Relaxed structures from a DFT study of these cases:
- HfCl4 adsorbed on a full inhibitor layer of 3-hexyne (bound by hexyne + H* → C6H11*; 2.7 per nm²) on amorphous MoO3 with 4.1 OH per nm² (a model of molybdenum's native oxide)
- the reaction O-[C6H11]* + HfCl4 → O-HfCl3* + [C6H11]Cl at a full inhibitor layer of 3-hexyne (bound by hexyne + H* → C6H11*; 2.7 per nm²) on amorphous MoO3 with 4.1 OH per nm² (a model of molybdenum's native oxide)
- the reaction O-H* + HfCl4 → O-HfCl3* + HCl at a full inhibitor layer of 3-hexyne (bound by hexyne + H* → C6H11*; 2.7 per nm²) on amorphous MoO3 with 4.1 OH per nm² (a model of molybdenum's native oxide)
- HfCl4 adsorbed on a full inhibitor layer of 3-hexyne (bound by hexyne + H* → C6H11*; 2.7 per nm²), less one molecule per cell, on amorphous MoO3 with 4.1 OH per nm² (a model of molybdenum's native oxide)
- the reaction O-H* + HfCl4 → O-HfCl3* + HCl at a full inhibitor layer of 3-hexyne (bound by hexyne + H* → C6H11*; 2.7 per nm²), less one molecule per cell, on amorphous MoO3 with 4.1 OH per nm² (a model of molybdenum's native oxide)
- the reaction O-[C6H11]* + HfCl4 → O-HfCl3* + [C6H11]Cl at a full inhibitor layer of 3-hexyne (bound by hexyne + H* → C6H11*; 2.7 per nm²), less one molecule per cell, on amorphous MoO3 with 4.1 OH per nm² (a model of molybdenum's native oxide)

They can include metastable forms and reference structures, such as a clean host or a free molecule. Learned potentials proposed many of the starting structures, and made any amorphous part.

A slab (C12Cl3H25HfMo24O75), relaxed in r2SCAN+rVV10 with the first 43 atoms held:
140
Lattice="13 0 0 -6.5 11.2583 0 0 0 30" pbc="T T F"
O -2.151 4.494 6
O -0.95 9.185 7.229
O 8.567 1.091 7.396
Mo -2.117 4.834 7.626
O -1.539 6.527 7.747
O 6.435 5.624 7.984
O 9.152 5.327 8.115
O -0.499 4.087 8.322
O 10.257 3.019 8.43
O 5.813 8.746 8.506
O 2.169 2.164 8.592
O 3.189 4.625 8.637
Mo -1.074 8.255 8.609
O 0.763 7.199 8.722
Mo 8.963 1.84 8.828
O 2.924 8.847 8.979
O 7.749 3.328 9.081
Mo 7.602 5.463 9.164
O -2.623 8.65 9.317
O 4.824 2.537 9.488
Mo 2.947 3.269 9.6
O 0.022 9.267 9.84
O 9.829 0.616 9.915
O -0.38 1.605 9.937
O 7.693 7.056 9.885
Mo 1.635 8.255 9.87
Mo -0.291 3.282 9.985
O -5.095 9.765 10.029
O 7.378 1.193 10.089
Mo 6.277 8.704 10.109
O -2.503 11.09 10.23
Mo 6.331 2.698 10.397
O 1.331 3.843 10.587
O 6.424 4.612 10.554
O -1.199 6.78 10.633
O 5.244 7.024 10.683
O 5.21 9.742 10.908
Mo -3.538 9.984 10.949
O 9.081 5.018 10.977
O -1.529 3.874 11.064
O 2.178 7.141 11.236
O 3.85 4.557 11.278
O 2.118 9.838 11.312
O 3.019 2.046 11.445
Mo 9.032 0.249 11.631
O 9.079 2.448 11.721
Mo 4.905 5.762 11.895
O -2.726 8.573 11.964
O 5.967 2.447 12.053
Mo 9.681 4.046 12.277
Mo -1.503 7.233 12.261
O -4.091 10.88 12.355
O 7.11 8.326 12.469
O 10.314 0.188 12.701
O 7.54 0.508 12.838
O 0.165 7.769 12.764
O -2.1 5.722 12.909
O 0.807 1.932 13.004
Mo 2.751 1.671 13.126
O 6.098 5.083 13.081
O 3.922 6.696 13.074
Mo 1.99 7.213 13.219
O 4.554 0.76 13.54
O 11.145 3.042 13.457
O 8.659 4.41 13.642
Mo 6.273 1.202 13.944
O 3.234 3.09 13.884
O 1.545 5.832 14.071
Mo -0.511 2.23 14.247
Mo 7.073 8.369 14.207
O 2.322 8.501 14.303
O -1.913 7.997 14.394
O 6.563 2.868 14.585
O 6.982 6.69 14.834
O 5.719 9.294 14.812
H -2.267 10.613 14.786
O 2.188 0.688 14.858
Mo 6.666 4.765 14.948
O -4.442 9.023 14.932
O 11.98 0.732 15.082
H 3.037 9.646 15.081
O 6.538 0.295 15.328
O 0.153 3.289 15.394
H -0.823 4.708 15.558
O -1.575 5.314 15.719
O -2.426 10.315 15.699
O 3.428 10.313 15.724
O 5.229 4.861 15.781
Mo -2.626 8.214 15.955
O 10.122 2.949 16.16
O 7.915 4.622 16.234
O -3.588 6.79 16.244
H 0.772 9.656 16.181
Mo -4.203 11.07 16.423
Mo 9.892 4.592 16.524
Mo 5.051 10.605 16.469
O -5.971 10.773 16.734
H 2.534 5.799 16.798
O -1.185 7.939 17.019
C 0.172 7.927 17.231
C 0.77 9.288 17.21
C 0.762 6.74 17.427
H 2.79 7.43 17.386
O 2.733 1.016 17.496
H 0.12 5.865 17.455
H 1.81 9.208 17.522
O -3.642 9.374 17.486
C 2.227 6.512 17.572
O 5.155 9.195 17.611
H -0.973 10.48 17.704
O 11.136 0.39 17.807
C 0.022 10.278 18.099
H 0.56 11.224 18.139
O 10.117 4.708 18.189
H -3.142 7.091 18.591
C -3.746 9.085 18.849
C 2.592 5.94 18.945
H 3.663 5.738 19
H 2.06 5.005 19.131
H -0.08 9.896 19.116
H -4.823 10.897 19.174
C -3.444 7.858 19.293
H 4.141 0.197 19.426
Hf 4.869 10.146 19.43
H 2.334 6.642 19.74
C -4.144 10.235 19.714
Cl 2.673 10.015 20.113
C -2.956 11.045 20.239
H 9.292 5.306 20.375
Cl 5.839 8.34 20.547
Cl 12.407 0.627 20.591
H 7.772 6.172 20.607
H -4.718 9.848 20.556
C -3.466 7.435 20.725
H 3.188 0.617 20.85
C 8.809 6.105 20.936
H -2.31 10.415 20.853
H -2.427 7.324 21.063
H -3.908 8.208 21.355
H 8.814 5.834 21.993

A molecule (C6ClH11), relaxed in r2SCAN+rVV10:
18
C6ClH11
H 0.547 0.411 2.206
C -1.792 -1.297 -1.097
C -0.412 -1.579 -0.5
C -0.217 -0.946 0.838
C 0.559 0.083 1.171
C 1.429 0.874 0.248
C 0.961 2.328 0.136
H -1.897 -1.787 -2.066
H -1.939 -0.225 -1.236
H -2.581 -1.665 -0.442
H 0.364 -1.218 -1.176
H -0.271 -2.659 -0.4
H 2.454 0.861 0.634
H 1.466 0.422 -0.745
H 1.634 2.907 -0.498
H 0.931 2.803 1.118
H -0.042 2.38 -0.289
Cl -1.193 -1.693 2.096
